Relaxed crystal structures

KAgHgI4 (I-4), relaxed in r2SCAN+rVV10:
{"group": "I-4", "cell": {"a": 6.413, "c": 15.643}, "sites": [["K", "2a", 0, 0, 0], ["Ag", "2c", 0, 0.5, 0.25], ["Hg", "2d", 0, 0.5, 0.75], ["I", "8g", 0.2216, 0.2228, 0.6428]]}

K2PdI6 (P4/mnc), relaxed in r2SCAN+rVV10:
{"group": "P4/mnc", "cell": {"a": 7.437, "c": 11.88}, "sites": [["Pd", "2a", 0, 0, 0], ["K", "4d", 0, 0.5, 0.25], ["I", "4e", 0, 0, 0.2276], ["I", "8h", 0.306, 0.1981, 0]]}

K2AgAuI6 (C2/m), relaxed in r2SCAN+rVV10:
{"group": "C2/m", "cell": {"a": 12.948, "b": 7.826, "c": 8.393, "beta": 115.63}, "sites": [["K", "4i", 0.2105, 0, 0.7131], ["Ag", "2a", 0, 0, 0], ["Au", "2d", 0, 0.5, 0.5], ["I", "4i", 0.23, 0, 0.1357], ["I", "8j", 0.0565, 0.2607, 0.3237]]}

K2GeI6 (P4/mnc), relaxed in r2SCAN+rVV10:
{"group": "P4/mnc", "cell": {"a": 7.495, "c": 12.159}, "sites": [["Ge", "2a", 0, 0, 0], ["K", "4d", 0, 0.5, 0.25], ["I", "4e", 0, 0, 0.2318], ["I", "8h", 0.3076, 0.199, 0]]}

K2NiI6 (P4/mnc), relaxed in r2SCAN+rVV10:
{"group": "P4/mnc", "cell": {"a": 7.356, "c": 11.741}, "sites": [["Ni", "2a", 0, 0, 0], ["K", "4d", 0, 0.5, 0.25], ["I", "4e", 0, 0, 0.2241], ["I", "8h", 0.2972, 0.1984, 0]]}

K2NiI6 (P4/mnc), relaxed in r2SCAN+rVV10:
{"group": "P4/mnc", "cell": {"a": 7.05, "c": 12.915}, "sites": [["Ni", "2a", 0, 0, 0], ["K", "4d", 0, 0.5, 0.25], ["I", "4e", 0, 0, 0.2253], ["I", "8h", 0.3195, 0.1843, 0]]}

Ag2PdI6 (P-31m), relaxed in r2SCAN+rVV10:
{"group": "P-31m", "cell": {"a": 7.204, "c": 6.779}, "sites": [["Pd", "1a", 0, 0, 0], ["Ag", "2c", "1/3", "2/3", 0], ["I", "6k", 0.3032, 0, 0.2375]]}

Ag2PdI6 (P-31m), relaxed in r2SCAN+rVV10:
{"group": "P-31m", "cell": {"a": 7.017, "c": 6.593}, "sites": [["Pd", "1a", 0, 0, 0], ["Ag", "2d", "1/3", "2/3", 0.5], ["I", "6k", 0.3223, 0, 0.2357]]}

KAgPdI6 (P-31c), relaxed in r2SCAN+rVV10:
{"group": "P-31c", "cell": {"a": 7.291, "c": 13.845}, "sites": [["Pd", "2b", 0, 0, 0], ["K", "2c", "1/3", "2/3", 0.25], ["Ag", "2d", "2/3", "1/3", 0.25], ["I", "12i", 0.3369, 0.0582, 0.1085]]}
